Relaxed structures: amorphous Si78Ca22 oxynitride with 54% N

A learned potential made each cell by melting and quenching, and DFT then relaxed it at 0 K.

A cell of the glass, with its volume free (Ca9N32O27Si33), relaxed in r2SCAN+rVV10:
101
Lattice="10.697 0 0 0 10.697 0 0 0 10.697" pbc="T T T"
Si 3.233 0.231 0.008
Si 5.306 4.58 0.296
O 2.092 9.654 0.303
N 10.155 0.274 0.468
Si 0.507 9.628 0.58
Ca 8.568 7.987 0.946
Si 6.872 2.282 0.959
Si 8.214 4.879 1.03
N 3.681 4.657 1.051
N 6.49 5.338 1.227
Ca 4.05 8.398 1.3
N 3.167 1.169 1.414
Si 0.3 5.162 1.451
N 8.179 3.242 1.592
N 9.444 5.845 1.692
N 0.325 3.497 1.888
N 6.493 7.847 2.044
Si 9.534 0.017 2.148
N 5.872 1.804 2.191
N 0.032 9.362 2.208
N 7.992 10.119 2.231
Si 4.517 0.847 2.423
N 1.561 5.866 2.494
Si 9.58 2.931 2.56
Si 3.201 5.23 2.594
Si 6.088 6.349 2.568
O 5.205 10.016 2.718
Si 6.71 9.271 2.841
N 9.749 1.358 3.134
Ca 1.666 1.959 3.071
N 4.387 6.448 3.051
N 2.552 8.546 3.232
Si 0.991 8.977 3.554
O 3.074 4.054 3.821
O 6.957 5.657 3.78
Ca 7.402 1.264 3.935
O 3.667 0.815 3.964
O 9.052 3.747 4.021
Si 1.164 6.338 4.066
Si 3.562 7.619 4.196
O 0.189 7.617 4.353
Si 7.593 4.37 4.492
O 7.016 9.006 4.46
O 0.837 10.242 4.574
O 6.619 3.177 4.872
N 2.608 6.451 4.996
O 0.799 4.956 5.092
Si 2.543 4.775 5.238
Si 4.034 10.459 5.233
O 1.208 2.175 5.265
N 4.243 8.677 5.372
N 5.582 0.282 5.635
Si 1.185 0.638 5.726
O 8.101 5.063 5.925
Si 6.709 9.779 5.85
Ca 10.121 3.156 6.14
Ca 4.928 2.42 6.16
O 8.149 10.544 6.173
N 2.721 0.229 6.387
Ca 9.932 6.531 6.383
O 3.398 4.218 6.46
O 10.52 0.605 6.686
Si 4.683 8.241 7.003
N 6.41 8.675 7.172
Si 9.322 10.354 7.275
Si 7.277 4.907 7.366
N 5.68 4.313 7.638
N 4.099 6.728 7.553
N 9.405 8.594 7.643
Si 4.12 5.058 7.919
O 7.71 6.401 7.895
N 10.364 4.814 8.012
O 5.877 1.613 8.122
N 7.957 3.499 8.064
N 3.605 9.051 8.137
Si 2.596 10.46 8.067
Si 7.696 8.007 8.178
N 1.226 7.114 8.255
O 1.056 9.755 8.266
Si 2.936 7.536 8.586
Si 0.197 8.443 8.637
O 8.835 0.258 8.687
Si 6.381 3 8.692
N 2.617 4.758 8.792
Si 0.986 5.426 8.847
Si 9.313 3.91 9.05
N 2.744 0.931 9.249
Ca 6.281 10.449 9.353
N 10.049 2.537 9.614
O 4.703 5.366 9.687
O 7.479 8.443 9.677
Si 9.242 1.157 10.029
O 8.566 4.904 10.125
O 3.086 7.137 10.199
O 10.562 8.464 10.247
N 6.038 3.176 10.382
Si 2.919 5.446 10.382
Ca 1.51 2.654 10.465
O 7.676 1.211 10.629
N 1.116 5.296 10.592
O 4.623 10.099 10.688

A cell of the glass, with its volume free (Ca9N32O27Si33), relaxed in r2SCAN+rVV10:
101
Lattice="10.8645 0 0 0 10.8645 0 0 0 10.8645" pbc="T T T"
Si 4.236 1.271 0.019
Si 7.448 7.433 0.025
Si 7.934 3.759 0.121
O 9.495 4.226 0.198
N 5.941 6.617 0.218
N 5.29 10.753 0.168
N 2.581 1.077 0.328
O 8.86 6.761 0.391
O 7.879 2.136 0.512
O 4.632 2.741 0.632
N 10.031 9.788 0.818
N 7.249 8.819 0.924
Si 9.732 5.583 1.076
O 0.388 6.071 1.067
Si 1.533 7.23 1.092
N 6.85 4.378 1.233
O 2.88 6.428 1.441
Si 6.025 9.928 1.453
Si 8.521 9.619 1.645
Si 6.05 5.864 1.737
Si 5.497 3.484 1.78
O 2.243 3.812 1.787
Si 7.551 1.611 2.071
N 7.396 10.826 2.145
O 1.056 8.273 2.28
N 4.696 4.883 2.38
Si 10.842 9.54 2.376
Si 2.946 5.096 2.451
O 9.166 5.217 2.52
Ca 2.027 1.532 2.564
O 6.119 2.197 2.572
O 4.917 9.476 2.56
O 8.806 2.106 2.926
O 9.334 8.925 2.943
N 6.86 6.731 2.99
N 0.538 10.638 3.484
Si 8.019 5.639 3.626
N 2.413 5.732 3.936
O 6.976 4.457 4.133
Si 4.514 9.89 4.136
N 3.733 0.533 4.233
Ca 4.684 6.746 4.431
Si 8.935 1.893 4.543
Ca 1.368 7.74 4.608
Ca 7.974 8.501 4.7
O 3.458 8.749 4.732
O 5.032 2.879 4.924
N 2.418 3.036 4.86
N 10.105 3.108 4.902
O 5.943 9.637 4.932
N 8.997 6.008 4.95
Si 3.744 1.925 5.13
Si 10.751 10.765 5.107
N 9.103 0.344 5.156
O 7.494 2.308 5.231
Si 6.43 3.542 5.321
Si 2.56 4.758 5.32
Si 0.84 2.746 5.495
Si 9.802 4.681 5.574
N 0.815 1.13 5.981
N 0.151 9.3 6.012
N 3.955 5.281 6.077
Ca 6.889 0.369 6.221
N 0.841 4.55 6.206
Ca 2.475 10.267 6.513
O 3.813 1.475 6.732
N 6.429 4.138 6.927
O 10.64 6.862 6.939
O 8.499 8.833 7.081
Si 10.169 8.443 7.199
N 9.395 4.429 7.324
Si 4.79 4.81 7.472
Si 0.011 5.33 7.631
O 8.117 2.095 7.827
Si 7.861 3.723 7.844
Ca 10.327 1.592 7.866
O 2.139 7.819 8.071
Si 3.681 2.227 8.214
N 6.248 10.171 8.224
O 5.182 6.133 8.333
N 3.872 3.834 8.463
Si 7.578 9.164 8.476
O 2.074 1.96 8.701
N 10.467 8.441 8.916
N 2.973 10.254 8.964
N 0.724 5.598 9.098
Si 0.89 7.281 9.104
N 4.692 1.287 9.206
N 7.219 7.702 9.229
Si 2.892 8.591 9.335
Si 4.835 10.256 9.268
O 7.482 3.95 9.44
O 8.614 10.162 9.384
N 0.284 0.267 9.513
Ca 7.05 1.133 9.528
Si 5.573 7.152 9.476
N 4.54 8.47 9.527
Si 1.902 0.589 9.712
Si 10.19 9.853 9.932
Ca 2.256 3.992 10.284
N 1.74 7.965 10.472

A cell of the glass, with its volume free (Ca10N32O28Si33), relaxed in r2SCAN+rVV10:
103
Lattice="10.9075 0 0 0 10.9075 0 0 0 10.9075" pbc="T T T"
N 4.049 5.546 0.015
Si 4.103 7.271 0.036
Ca 10.11 4.562 0.119
O 0.351 8.873 0.105
Si 2.808 4.358 0.274
Si 10.081 7.785 0.408
Si 5.188 4.194 0.479
O 1.461 4.737 1.043
Si 8.223 10.094 1.106
N 3.835 3.328 1.16
N 10.596 6.527 1.32
O 8.953 8.583 1.327
N 9.363 0.349 1.465
O 5.308 1.157 1.458
Si 3.676 1.615 1.475
N 4.672 7.935 1.537
Si 8.987 1.989 1.625
O 6.207 4.858 1.557
N 10.2 3.082 1.968
Si 0.965 5.86 2.139
N 6.885 10.099 2.301
Ca 0.412 10.395 2.282
Si 6.137 8.557 2.544
N 2.629 0.971 2.647
N 7.04 7.106 2.733
Si 6.339 0.915 2.778
N 7.664 2.065 2.832
N 2.288 6.576 2.92
Si 6.186 5.641 3.005
Si 3.879 7.441 3.033
Ca 9.247 6.768 3.295
O 0.147 5.263 3.438
Si 10.689 3.611 3.474
O 4.692 6.087 3.649
N 0.074 8.328 3.729
O 2.9 8.6 3.859
O 5.212 8.567 3.908
N 5.341 1.247 4.03
Si 1.885 1.61 4.045
Si 1.57 7.677 4.071
N 1.205 3.101 4.168
Si 7.826 3.13 4.225
N 6.776 4.592 4.204
O 0.688 0.449 4.439
O 9.321 3.752 4.384
Ca 3.901 10.402 4.451
Ca 2.53 4.568 5.344
N 2.987 1.483 5.443
Si 4.736 1.851 5.447
Si 10.632 8.205 5.404
Ca 6.486 7.32 5.535
O 7.372 9.697 5.747
N 7.221 2.79 5.845
Si 6.179 4.172 5.828
N 1.281 7.45 5.801
N 9.082 7.456 5.821
Si 10.686 0.418 5.875
N 9.39 1.368 6.049
N 4.647 3.459 6.033
N 10.231 9.696 6.093
O 5.119 0.423 6.384
Si 8.73 9.033 6.443
O 6.277 5.45 6.843
Si 6.356 10.426 6.871
Si 2.259 1.675 6.968
Si 8.163 1.889 6.978
N 0.95 0.645 7.121
O 1.762 3.258 7.253
O 2.795 5.858 7.331
Si 2.125 7.311 7.317
O 5.788 8.936 7.385
O 3.356 8.378 7.583
N 7.301 0.446 7.92
Ca 9.315 6.087 8.088
O 8.446 8.924 8.055
Ca 4.4 4.552 8.249
O 3.188 1.434 8.298
N 8.426 2.853 8.41
O 1.055 7.791 8.519
Si 4.616 8.822 8.535
Si 1.078 3.596 8.732
Si 0.445 0.535 8.756
O 0.07 4.822 8.821
Si 8.278 10.29 8.983
N 9.716 0.268 9.135
N 0.291 2.202 9.364
N 4.482 10.218 9.363
N 1.641 10.4 9.447
Si 3.162 0.278 9.489
Si 9.472 1.956 9.5
O 5.103 7.606 9.62
O 2.418 3.884 9.668
Si 7.561 3.584 9.775
Si 1.455 8.748 9.811
O 8.034 5.137 9.897
N 5.888 3.448 10.034
O 9.37 7.318 9.972
Ca 5.975 0.898 10.161
N 7.53 9.966 10.448
O 2.691 7.96 10.534
Ca 7.282 7.262 10.665
O 3.27 1.095 10.88
N 8.518 2.505 10.852

A cell of the glass, with its volume free (Ca9N32O27Si33), relaxed in r2SCAN+rVV10:
101
Lattice="10.8661 0 0 0 10.8661 0 0 0 10.8661" pbc="T T T"
Si 10.159 4.414 0.025
N 10.075 6.085 0.03
O 6.654 9.818 0.036
O 1.483 0.135 0.123
Ca 0.718 7.851 0.141
Ca 2.647 2.462 0.429
O 5.359 5.25 0.369
Si 6.232 6.648 0.392
N 4.914 7.782 0.403
Si 8.738 6.94 0.485
N 9.137 8.62 0.575
O 4.04 10.308 0.827
Si 5.331 9.32 0.914
O 9.638 3.92 1.477
O 10.285 0.882 1.642
Ca 6.474 1.474 1.611
N 7.49 6.479 1.626
Si 0.854 0.108 1.674
Si 4.637 5.046 1.868
N 3.365 3.869 2.02
N 3.499 6.382 2.31
O 1.94 1.165 2.356
N 0.827 9.472 2.405
O 5.782 9.527 2.486
Si 2.46 5.025 2.832
O 4.591 1.476 2.865
O 8.088 1.97 2.9
Si 10.165 4.292 2.946
Si 9.586 1.464 3.047
N 5.868 4.786 3.008
Ca 9.291 9.119 2.98
N 0.754 5.296 3.126
Si 7.291 5.648 3.131
Si 3.201 0.923 3.391
O 10.467 2.807 3.563
N 3.279 10.104 3.711
N 8.826 4.962 3.804
Si 1.721 9.349 3.841
Si 3.544 6.927 3.92
Si 4.88 9.555 3.885
N 9.641 0.279 4.227
Ca 4.736 3.266 4.329
Si 0.666 6.655 4.269
N 2.022 7.71 4.269
N 10.088 7.413 4.416
N 3.155 5.301 4.511
N 7.383 6.819 4.48
N 4.806 7.927 4.532
O 2.791 1.769 4.738
O 5.722 10.49 4.899
Si 8.947 6.297 4.993
O 1.054 10.059 5.219
Ca 8.655 2.941 5.334
Si 6.206 7.488 5.442
Si 10.637 0.281 5.555
O 6.42 2.674 5.571
O 0.894 5.787 5.827
Si 2.433 5.121 6.007
N 0.222 1.857 6.104
Si 1.917 1.946 6.149
O 6.759 8.725 6.351
Si 5.952 10.166 6.517
N 2.636 3.564 6.614
N 9.225 5.771 6.615
O 5.807 6.379 6.587
O 3.097 6.322 6.933
N 9.847 10.379 6.937
Si 6.404 2.164 7.101
N 7.044 0.497 7.16
Ca 2.313 9.114 7.196
Si 10.753 6.142 7.258
N 2.277 0.903 7.435
N 4.512 10.1 7.352
Si 4.569 6.213 7.612
N 4.787 2.078 7.728
N 0.083 7.758 7.769
Si 9.81 8.917 7.76
Si 8.496 0.089 7.926
N 7.484 3.144 7.908
Si 3.799 3.423 7.913
Si 3.86 0.647 7.972
O 4.835 4.682 8.024
O 0.722 5.112 8.239
Ca 7.599 5.396 8.256
Ca 0.381 2.126 8.581
O 4.641 7.253 8.791
N 8.52 9.419 8.77
O 9.082 1.278 8.913
O 2.857 3.607 9.228
Si 8.049 2.579 9.384
O 3.595 0.699 9.637
Si 1.72 4.86 9.631
O 9.088 3.807 9.772
N 2.652 8.86 9.79
N 7.415 7.157 10.087
Si 3.591 7.457 10.083
N 2.46 6.221 10.192
Si 7.905 8.882 10.289
O 7.082 2.118 10.529
N 0.799 3.758 10.536
Si 2.94 10.328 10.469

A cell of the glass, with its volume free (Ca9N32O27Si33), relaxed in r2SCAN+rVV10:
101
Lattice="10.8823 0 0 0 10.8823 0 0 0 10.8823" pbc="T T T"
N 9.999 6.384 0.205
N 9.826 9.416 0.213
N 1.76 0.175 0.439
O 2.288 4.312 0.402
O 5.247 7.706 0.382
Si 10.667 7.882 0.397
N 6.978 10.14 0.439
O 6.173 2.875 0.519
Si 8.351 6.382 0.53
Ca 2.682 8.899 0.477
Si 5.133 1.551 0.634
N 3.668 2.16 1.003
Si 8.404 9.427 1.079
Si 9.082 3.674 1.4
N 7.863 7.819 1.465
Si 2.571 0.957 1.639
Ca 0.831 5.496 1.558
Si 2.897 3.523 1.694
N 8.123 5.047 1.669
Si 6.159 7.749 1.761
N 0.735 7.978 1.832
N 8.377 2.236 1.92
O 10.572 3.636 2.146
Si 6.567 10.505 2.129
N 5.823 1.126 2.2
Si 6.734 2.625 2.173
O 3.491 7.677 2.439
N 5.755 6.25 2.455
O 3.251 10.513 2.508
N 1.944 2.241 2.589
N 8.271 10.383 2.57
N 5.636 9.157 2.681
N 3.208 4.788 2.784
Si 4.141 6.161 2.959
Si 8.85 1.036 3.072
Si 7.138 5.42 3.081
Si 3.977 9.132 3.185
Si 0.452 2.622 3.257
Si 0.114 7.698 3.309
O 10.455 1.237 3.352
N 6.614 3.77 3.483
O 10.469 6.208 3.607
N 7.816 6.425 4.251
N 8.015 1.567 4.443
O 4.204 6.42 4.599
O 0.265 8.606 4.608
O 0.781 3.309 4.663
N 3.521 9.108 4.766
Ca 3.008 0.568 4.903
Si 7.582 3.227 4.865
Si 9.241 5.81 4.941
Ca 2.763 4.42 5.131
N 8.936 4.15 5.244
O 1.917 6.831 5.492
Si 3.417 7.597 5.47
Ca 6.72 8.094 5.547
O 3.888 2.433 5.578
O 6.528 10.402 5.703
Si 7.302 0.886 5.844
Si 0.504 7.634 5.998
Ca 10.334 2.417 6.213
N 6.642 2.55 6.246
N 10.021 6.689 6.219
O 1.31 0.445 6.28
Si 4.992 2.981 6.614
O 8.738 0.738 6.758
N 4.335 7.559 6.915
N 4.516 4.562 6.997
O 6.752 6.351 7.131
N 1.228 8.604 7.258
Si 5.203 6.035 7.426
Si 1.636 10.312 7.466
N 3.474 10.37 7.848
O 4.869 2.119 8.083
Ca 8.884 5.867 8.147
Si 4.23 8.784 8.149
O 9.887 3.643 8.157
Si 8.551 0.198 8.29
O 1.647 6.019 8.443
O 9.315 9.65 8.485
Si 1.641 7.583 8.639
N 6.967 0.316 8.656
Si 4.008 0.887 8.752
N 0.736 10.82 8.871
N 5.704 8.773 9.022
O 2.668 1.753 9.12
Ca 6.976 2.605 9.089
O 4.919 6.126 9.092
Ca 3.002 4.447 9.165
O 3.098 8.162 9.209
O 9.187 1.392 9.261
Si 9.992 2.8 9.502
Si 10.573 9.632 9.545
Si 5.954 7.2 9.844
Si 6.222 10.254 9.792
N 0.676 8.253 9.864
Si 1.416 1.053 9.96
N 7.419 6.423 10.004
O 0.521 2.407 10.146
N 4.869 0.441 10.216
O 9.155 3.604 10.639

A cell of the glass, with its volume free (Ca9N30O26Si31), relaxed in r2SCAN+rVV10:
96
Lattice="10.6966 0 0 0 10.6966 0 0 0 10.6966" pbc="T T T"
N 10.199 5.505 0.22
N 2.744 1.674 0.319
O 10.143 1.041 0.374
O 7.427 5.172 0.446
O 8.236 2.761 0.526
Si 3.208 10.66 0.55
Si 8.699 6.135 0.598
Si 8.554 1.158 0.653
N 6.43 8.941 1.05
O 4.008 7.592 1.095
Si 0.694 5.287 1.315
N 1.531 3.929 1.35
O 9.398 9.311 1.458
Si 7.955 8.461 1.608
O 1.786 10.144 1.564
Si 2.687 2.731 1.735
O 4.175 10.219 1.833
Si 4.87 8.727 1.895
Ca 10.514 2.498 2.065
N 8.488 6.886 2.092
N 8.566 0.855 2.38
N 3.998 3.471 2.404
O 0.872 6.388 2.507
O 1.832 1.694 2.839
Ca 3.926 5.957 2.762
O 6.569 2.358 2.877
Si 9.306 10.126 2.963
Si 1.665 0.034 3.12
Si 5.328 3.276 3.329
O 6.018 4.813 3.376
N 7.989 8.964 3.408
N 5.072 8.214 3.486
Si 7.914 1.848 3.618
Si 8.587 7.271 3.734
O 9.145 3.003 3.785
N 0.095 10.293 3.825
Si 0.616 6.28 4.159
Si 6.48 8.421 4.341
O 2.661 10.372 4.331
N 7.215 6.907 4.634
N 0.321 4.656 4.665
N 9.947 7.178 4.675
Si 6.723 5.307 4.78
O 5.085 2.895 4.929
N 2.09 6.544 5.006
N 7.791 1.149 5.077
Si 9.527 3.912 5.156
Ca 3.668 8.694 5.4
N 7.974 4.494 5.563
O 5.34 5.403 5.731
Si 0.158 10.114 5.703
N 6.428 9.29 5.781
Ca 3.012 1.395 5.901
Si 1.65 4.907 5.879
N 9.207 9.581 5.948
Si 7.763 10.464 5.932
N 2.874 3.809 5.976
Si 4.53 3.948 6.134
Si 9.715 7.954 6.325
N 0.788 0.79 6.436
N 0.668 8.551 6.475
O 10.077 3.181 6.558
Si 1.706 7.178 6.724
Ca 7.454 2.567 7.064
N 0.989 5.741 7.234
N 4.326 9.967 7.341
O 3.105 7.562 7.392
Si 5.968 9.649 7.418
N 7.171 0.184 7.531
Si 10.691 1.853 7.458
N 5.302 3.472 7.533
Ca 6.859 5.707 7.603
N 8.784 7.198 7.556
N 9.344 1.505 8.329
O 3.165 1.356 8.367
O 1.016 2.637 8.642
Ca 10.267 4.645 8.609
Si 8.398 0.267 8.726
O 7.998 4.136 8.849
Si 8.252 8.157 8.821
Si 3.698 10.556 8.754
N 6.539 8.699 8.854
O 9.214 9.499 8.924
Si 4.849 4.053 9.041
O 5.166 5.644 9.124
Si 2.467 2.396 9.434
O 3.268 3.804 9.441
Ca 4.118 7.5 9.423
O 2.446 9.945 9.772
N 4.716 10.444 10.104
O 5.819 3.294 10.163
N 7.573 0.293 10.264
Si 7.354 3.783 10.3
Si 6.28 9.854 10.29
O 8.418 7.51 10.362
Ca 0.27 9.832 10.475
